Relaxed structures from a DFT study of interstitial Al in Al3Zr (Pm-3m)

They can include metastable forms and reference structures, such as a clean host or a free molecule. Learned potentials proposed many of the starting structures, and made any amorphous part.

A periodic cell (81 Al and 27 Zr atoms), relaxed in r2SCAN:
108
Lattice="12.259 0 0 0 12.259 0 0 0 12.259" pbc="T T T"
Zr 0 0 0
Zr 4.086 0 0
Zr 8.173 0 0
Al 2.043 2.043 0
Al 6.13 2.043 0
Al 10.216 2.043 0
Zr 0 4.086 0
Zr 4.086 4.086 0
Zr 8.173 4.086 0
Al 2.043 6.13 0
Al 6.13 6.13 0
Al 10.216 6.13 0
Zr 0 8.173 0
Zr 4.086 8.173 0
Zr 8.173 8.173 0
Al 2.043 10.216 0
Al 6.13 10.216 0
Al 10.216 10.216 0
Al 2.043 0 2.043
Al 6.13 0 2.043
Al 10.216 0 2.043
Al 0 2.043 2.043
Al 4.086 2.043 2.043
Al 8.173 2.043 2.043
Al 2.043 4.086 2.043
Al 6.13 4.086 2.043
Al 10.216 4.086 2.043
Al 0 6.13 2.043
Al 4.086 6.13 2.043
Al 8.173 6.13 2.043
Al 2.043 8.173 2.043
Al 6.13 8.173 2.043
Al 10.216 8.173 2.043
Al 0 10.216 2.043
Al 4.086 10.216 2.043
Al 8.173 10.216 2.043
Zr 0 0 4.086
Zr 4.086 0 4.086
Zr 8.173 0 4.086
Al 2.043 2.043 4.086
Al 6.13 2.043 4.086
Al 10.216 2.043 4.086
Zr 0 4.086 4.086
Zr 4.086 4.086 4.086
Zr 8.173 4.086 4.086
Al 2.043 6.13 4.086
Al 6.13 6.13 4.086
Al 10.216 6.13 4.086
Zr 0 8.173 4.086
Zr 4.086 8.173 4.086
Zr 8.173 8.173 4.086
Al 2.043 10.216 4.086
Al 6.13 10.216 4.086
Al 10.216 10.216 4.086
Al 2.043 0 6.13
Al 6.13 0 6.13
Al 10.216 0 6.13
Al 0 2.043 6.13
Al 4.086 2.043 6.13
Al 8.173 2.043 6.13
Al 2.043 4.086 6.13
Al 6.13 4.086 6.13
Al 10.216 4.086 6.13
Al 0 6.13 6.13
Al 4.086 6.13 6.13
Al 8.173 6.13 6.13
Al 2.043 8.173 6.13
Al 6.13 8.173 6.13
Al 10.216 8.173 6.13
Al 0 10.216 6.13
Al 4.086 10.216 6.13
Al 8.173 10.216 6.13
Zr 0 0 8.173
Zr 4.086 0 8.173
Zr 8.173 0 8.173
Al 2.043 2.043 8.173
Al 6.13 2.043 8.173
Al 10.216 2.043 8.173
Zr 0 4.086 8.173
Zr 4.086 4.086 8.173
Zr 8.173 4.086 8.173
Al 2.043 6.13 8.173
Al 6.13 6.13 8.173
Al 10.216 6.13 8.173
Zr 0 8.173 8.173
Zr 4.086 8.173 8.173
Zr 8.173 8.173 8.173
Al 2.043 10.216 8.173
Al 6.13 10.216 8.173
Al 10.216 10.216 8.173
Al 2.043 0 10.216
Al 6.13 0 10.216
Al 10.216 0 10.216
Al 0 2.043 10.216
Al 4.086 2.043 10.216
Al 8.173 2.043 10.216
Al 2.043 4.086 10.216
Al 6.13 4.086 10.216
Al 10.216 4.086 10.216
Al 0 6.13 10.216
Al 4.086 6.13 10.216
Al 8.173 6.13 10.216
Al 2.043 8.173 10.216
Al 6.13 8.173 10.216
Al 10.216 8.173 10.216
Al 0 10.216 10.216
Al 4.086 10.216 10.216
Al 8.173 10.216 10.216

A periodic cell (82 Al and 27 Zr atoms), relaxed in r2SCAN:
109
Lattice="12.259 0 0 0 12.259 0 0 0 12.259" pbc="T T T"
Al 6.162 2.042 0
Al 10.18 2.042 0
Zr 0.1 3.984 -0.001
Zr 8.171 4.092 0
Al 6.109 6.109 0
Al 10.234 6.109 0
Al 2.042 6.163 0
Zr 4.092 8.172 0
Zr 8.171 8.172 0
Zr 12.25 8.172 0
Al 2.042 10.181 0
Al 6.109 10.234 0
Al 10.233 10.234 0
Zr 8.171 12.251 0
Al 2.042 2.042 1.194
Al 8.171 2.042 2.049
Al 6.139 4.114 2.038
Al 10.203 4.114 2.038
Al 4.113 6.14 2.038
Al 8.171 6.134 2.037
Al 12.229 6.14 2.038
Al 2.042 8.172 2.049
Al 6.133 8.172 2.037
Al 10.209 8.172 2.037
Al 4.114 10.204 2.038
Al 8.171 10.21 2.037
Al 12.228 10.204 2.038
Al 6.139 12.229 2.038
Al 10.203 12.23 2.038
Al 4.391 2.042 2.128
Al 11.952 2.042 2.128
Al 2.042 4.391 2.128
Al 2.042 11.952 2.128
Al 2.042 2.042 4.042
Al 6.159 2.042 4.148
Al 10.183 2.042 4.148
Zr 4.094 4.095 4.105
Zr 8.171 4.097 4.092
Zr 12.248 4.095 4.105
Al 6.131 6.132 4.078
Al 10.212 6.131 4.078
Al 2.042 6.16 4.148
Zr 4.096 8.172 4.092
Zr 8.171 8.172 4.088
Zr 12.246 8.172 4.092
Al 2.042 10.184 4.148
Al 6.131 10.212 4.078
Al 10.211 10.212 4.078
Zr 4.094 12.249 4.106
Zr 8.171 12.247 4.092
Zr 12.248 12.249 4.106
Al 2.042 0.016 6.129
Al 0.016 2.042 6.129
Al 4.068 2.042 6.129
Al 8.171 2.042 6.129
Al 2.042 4.069 6.129
Al 6.13 4.097 6.129
Al 10.212 4.097 6.129
Al 4.097 6.131 6.129
Al 8.171 6.133 6.129
Al 12.246 6.131 6.129
Al 2.042 8.172 6.129
Al 6.133 8.172 6.129
Al 10.209 8.171 6.129
Al 4.096 10.213 6.129
Al 8.171 10.21 6.129
Al 12.245 10.213 6.129
Al 6.131 12.246 6.129
Al 10.212 12.246 6.129
Al 6.159 2.042 8.11
Al 10.183 2.042 8.11
Al 2.042 6.16 8.11
Al 2.042 10.184 8.11
Al 2.042 2.042 8.211
Zr 4.094 4.095 8.153
Zr 8.171 4.097 8.166
Zr 12.249 4.095 8.153
Al 6.131 6.131 8.18
Al 10.212 6.131 8.18
Zr 4.097 8.172 8.166
Zr 8.171 8.172 8.17
Zr 12.246 8.172 8.166
Al 6.131 10.212 8.18
Al 10.212 10.212 8.18
Zr 4.094 12.249 8.153
Zr 8.171 12.246 8.166
Zr 12.248 12.249 8.153
Al 4.396 2.042 10.131
Al 11.946 2.042 10.131
Al 2.042 4.397 10.131
Al 2.042 11.948 10.131
Al 8.171 2.042 10.209
Al 6.14 4.115 10.22
Al 10.202 4.115 10.22
Al 4.114 6.141 10.22
Al 8.171 6.134 10.222
Al 12.228 6.141 10.22
Al 2.042 8.172 10.209
Al 6.134 8.172 10.222
Al 10.209 8.172 10.222
Al 4.114 10.203 10.22
Al 8.171 10.209 10.222
Al 12.228 10.203 10.22
Al 6.14 12.229 10.22
Al 10.202 12.229 10.22
Al 2.042 2.043 11.052
Zr 0.101 0.101 12.258
Zr 3.983 0.101 12.257
Zr 3.983 3.984 12.258

A periodic cell (82 Al and 27 Zr atoms), relaxed in r2SCAN:
109
Lattice="12.259 0 0 0 12.259 0 0 0 12.259" pbc="T T T"
Zr 0.054 0.042 0.052
Zr 4.044 0.043 0.053
Zr 0.053 4.034 0.051
Zr 4.044 4.033 0.053
Al 4.596 2.038 2.047
Al 8.177 2.038 2.047
Al 11.769 2.038 2.047
Al 6.18 4.148 2.047
Al 10.179 4.146 2.047
Al 2.048 4.579 2.047
Al 8.179 6.136 2.047
Al 4.157 6.168 2.047
Al 12.199 6.168 2.047
Al 2.049 8.168 2.047
Al 6.147 8.167 2.047
Al 10.21 8.167 2.047
Al 4.158 10.167 2.047
Al 8.179 10.198 2.047
Al 12.198 10.167 2.047
Al 2.048 11.752 2.047
Al 6.179 12.187 2.047
Al 10.179 12.189 2.047
Al 2.055 2.035 2.053
Zr 0.055 0.043 4.042
Zr 4.043 0.044 4.041
Zr 0.054 4.033 4.043
Zr 4.043 4.032 4.042
Zr 8.179 4.093 4.103
Al 6.126 6.114 4.098
Al 10.231 6.115 4.098
Zr 4.104 8.167 4.103
Zr 8.179 8.167 4.098
Zr 12.253 8.167 4.103
Al 6.126 10.22 4.098
Al 10.231 10.22 4.098
Zr 8.179 12.241 4.103
Al 6.179 2.038 4.157
Al 10.179 2.038 4.155
Al 2.049 6.168 4.156
Al 2.049 10.167 4.157
Al 2.048 2.038 4.595
Al 8.179 2.038 6.146
Al 6.126 4.088 6.124
Al 10.231 4.088 6.124
Al 4.1 6.114 6.124
Al 8.178 6.126 6.135
Al 12.258 6.115 6.124
Al 2.049 8.167 6.146
Al 6.137 8.167 6.135
Al 10.22 8.167 6.135
Al -0.001 10.22 6.124
Al 4.1 10.22 6.124
Al 8.178 10.209 6.135
Al 6.126 12.246 6.124
Al 10.231 12.246 6.124
Al 4.159 2.038 6.178
Al 12.197 2.038 6.178
Al 2.049 4.148 6.178
Al 2.049 12.187 6.178
Al 2.049 2.038 8.176
Al 6.147 2.038 8.177
Al 10.21 2.038 8.177
Zr 4.104 4.093 8.177
Zr 8.179 4.088 8.177
Zr 12.253 4.093 8.177
Al 2.049 6.136 8.177
Al 6.137 6.126 8.177
Al 10.22 6.126 8.177
Zr 4.1 8.167 8.177
Zr 8.178 8.167 8.177
Zr 12.257 8.167 8.177
Al 2.049 10.198 8.177
Al 6.137 10.209 8.177
Al 10.22 10.209 8.177
Zr 4.104 12.241 8.177
Zr 8.179 12.246 8.177
Zr 12.253 12.241 8.177
Al 4.157 2.038 10.177
Al 8.179 2.038 10.208
Al 12.2 2.038 10.177
Al 2.049 4.146 10.177
Al 6.126 4.088 10.229
Al 10.231 4.088 10.229
Al 4.1 6.114 10.23
Al 8.178 6.126 10.218
Al 12.258 6.115 10.229
Al 2.049 8.167 10.208
Al 6.137 8.167 10.218
Al 10.22 8.167 10.218
Al -0.001 10.22 10.229
Al 4.1 10.22 10.23
Al 8.178 10.209 10.218
Al 2.049 12.189 10.177
Al 6.126 12.246 10.23
Al 10.231 12.246 10.229
Al 2.048 2.038 11.767
Al 6.18 2.038 12.196
Al 10.179 2.038 12.198
Al 2.049 6.168 12.197
Al 2.049 10.167 12.196
Zr 8.179 4.093 12.251
Al 6.126 6.115 12.256
Al 10.231 6.115 12.256
Zr 4.104 8.167 12.251
Zr 8.179 8.167 12.256
Zr 12.253 8.167 12.251
Al 6.126 10.22 12.256
Al 10.231 10.22 12.256
Zr 8.179 12.241 12.251
